Relaxed structures: R-3c LaAlO3(01-12) on P4/nmm BiOF(001)

1 cell of LaAlO3(01-12) on 2 of BiOF(001), with [2-1-10] along [110]; the film is strained by −1.2% and −1.4% in the plane and +1.2% along its normal. The learned potential PET-MAD placed the film on the substrate, for up to three pairs of terminations. DFT then relaxed up to 6 Å on each side of the interface, with the rest of the substrate held and the rest of the film rigid, and the same atoms of each slab alone.

The interface (10 Al, 12 Bi, 12 F, 10 La and 42 O atoms), relaxed in r2SCAN+rVV10:
86
Lattice="3.7289 3.7289 0 -3.7289 3.7289 0 0 0 51.2" pbc="T T F"
F -1.728 3.902 6.683
F 2.001 3.902 6.683
Bi -0.102 1.746 7.507
Bi -0.102 5.475 7.507
O 1.844 1.847 8.815
O -0.016 3.707 8.814
O 1.844 5.576 8.815
O -0.016 7.436 8.814
Bi -1.91 3.669 10.103
Bi 1.819 3.669 10.103
F 0.049 1.938 10.976
F 0.049 5.666 10.976
F -1.864 3.729 12.856
F 1.864 3.729 12.856
Bi 0 1.864 13.706
Bi 0 5.593 13.706
O 0 0 15.003
O -1.864 1.864 15.003
O 1.864 1.864 15.003
O 0 3.729 15.003
Bi -1.864 3.729 16.301
Bi 1.864 3.729 16.301
F 0 1.864 17.151
F 0 5.593 17.151
F 1.97 3.574 19.047
F -1.848 3.776 19.025
Bi 0.059 1.836 19.897
Bi -0.025 5.596 19.897
O -1.823 1.843 21.175
O -3.687 3.7 21.187
O 0.031 3.695 21.195
O -1.834 5.554 21.203
Bi -1.838 3.685 22.354
Bi 1.83 3.792 22.645
F -0.069 1.866 23.27
F 0.297 5.372 23.309
O 1.992 3.417 25.206
La 0.367 1.741 25.601
O -1.483 1.736 27.133
O -3.37 3.591 27.133
Al 2.185 3.569 27.074
O 0.271 3.523 27.311
O -1.596 5.379 27.319
Al -1.568 3.536 27.429
O 2.246 3.644 29.103
La 0.299 5.4 29.064
La 0.312 1.682 29.195
O -1.643 3.457 29.21
O 0.309 3.444 30.983
O -1.441 5.421 30.954
Al -1.557 3.555 31.088
Al 2.171 3.553 31.052
O -3.424 3.664 31.149
O -1.667 1.688 31.165
La 0.297 1.686 32.976
O 2.087 3.46 32.977
O -1.484 3.654 32.975
La 0.309 5.425 32.975
O -1.455 1.696 34.788
O -3.43 3.452 34.803
Al -1.566 3.56 34.889
Al 2.163 3.561 34.888
O 0.298 3.671 34.974
O -1.674 5.424 34.989
La 0.302 1.704 36.8
O -1.648 3.467 36.802
O 2.238 3.661 36.8
La 0.29 5.422 36.801
O 0.292 3.459 38.628
O -1.462 5.432 38.613
Al -1.573 3.568 38.713
Al 2.156 3.567 38.713
O -1.681 1.702 38.814
O -3.438 3.678 38.798
La 0.283 1.712 40.59
O -1.477 3.674 40.562
O 2.067 3.469 40.67
La 0.303 5.46 40.7
Al -1.558 3.594 42.343
O -1.512 1.745 42.434
O -3.401 3.585 42.447
O 0.23 3.531 42.665
Al 2.109 3.531 42.678
O -1.679 5.382 42.662
La 0.139 1.558 44.213
O 2.37 3.794 44.488

The strained slab of R-3c LaAlO3(01-12) alone (10 Al, 10 La and 30 O atoms), relaxed in r2SCAN+rVV10:
50
Lattice="3.7289 3.7289 0 -3.7289 3.7289 0 0 0 33.6" pbc="T T F"
O 1.981 3.28 7.185
La 0.462 1.766 7.473
O -1.427 1.718 8.996
O -3.32 3.581 9.006
Al 2.241 3.552 8.99
O 0.31 3.507 9.24
Al -1.53 3.506 9.337
O -1.561 5.351 9.257
O 2.3 3.636 11.004
La 0.336 5.369 10.977
La 0.354 1.657 11.089
O -1.62 3.409 11.117
O 0.347 3.42 12.883
O -1.405 5.394 12.852
Al -1.523 3.525 12.992
Al 2.21 3.529 12.956
O -1.631 1.661 13.072
O -3.388 3.636 13.057
La 0.333 1.659 14.884
O 2.124 3.432 14.885
O -1.448 3.627 14.883
La 0.345 5.398 14.883
O -1.419 1.669 16.696
O -3.394 3.425 16.711
Al -1.53 3.533 16.796
Al 2.199 3.533 16.796
O 0.334 3.644 16.881
O -1.638 5.397 16.897
La 0.338 1.676 18.707
O -1.612 3.439 18.709
O 2.274 3.634 18.707
La 0.326 5.395 18.709
O 0.328 3.432 20.535
O -1.426 5.405 20.521
Al -1.537 3.54 20.621
Al 2.192 3.54 20.621
O -1.645 1.675 20.722
O -3.402 3.651 20.706
La 0.32 1.684 22.498
O -1.441 3.647 22.469
O 2.103 3.442 22.577
La 0.339 5.432 22.608
O -1.476 1.718 24.341
Al -1.522 3.567 24.251
O -3.365 3.558 24.355
O 0.267 3.504 24.573
Al 2.145 3.504 24.586
O -1.643 5.355 24.57
La 0.176 1.53 26.12
O 2.406 3.767 26.396
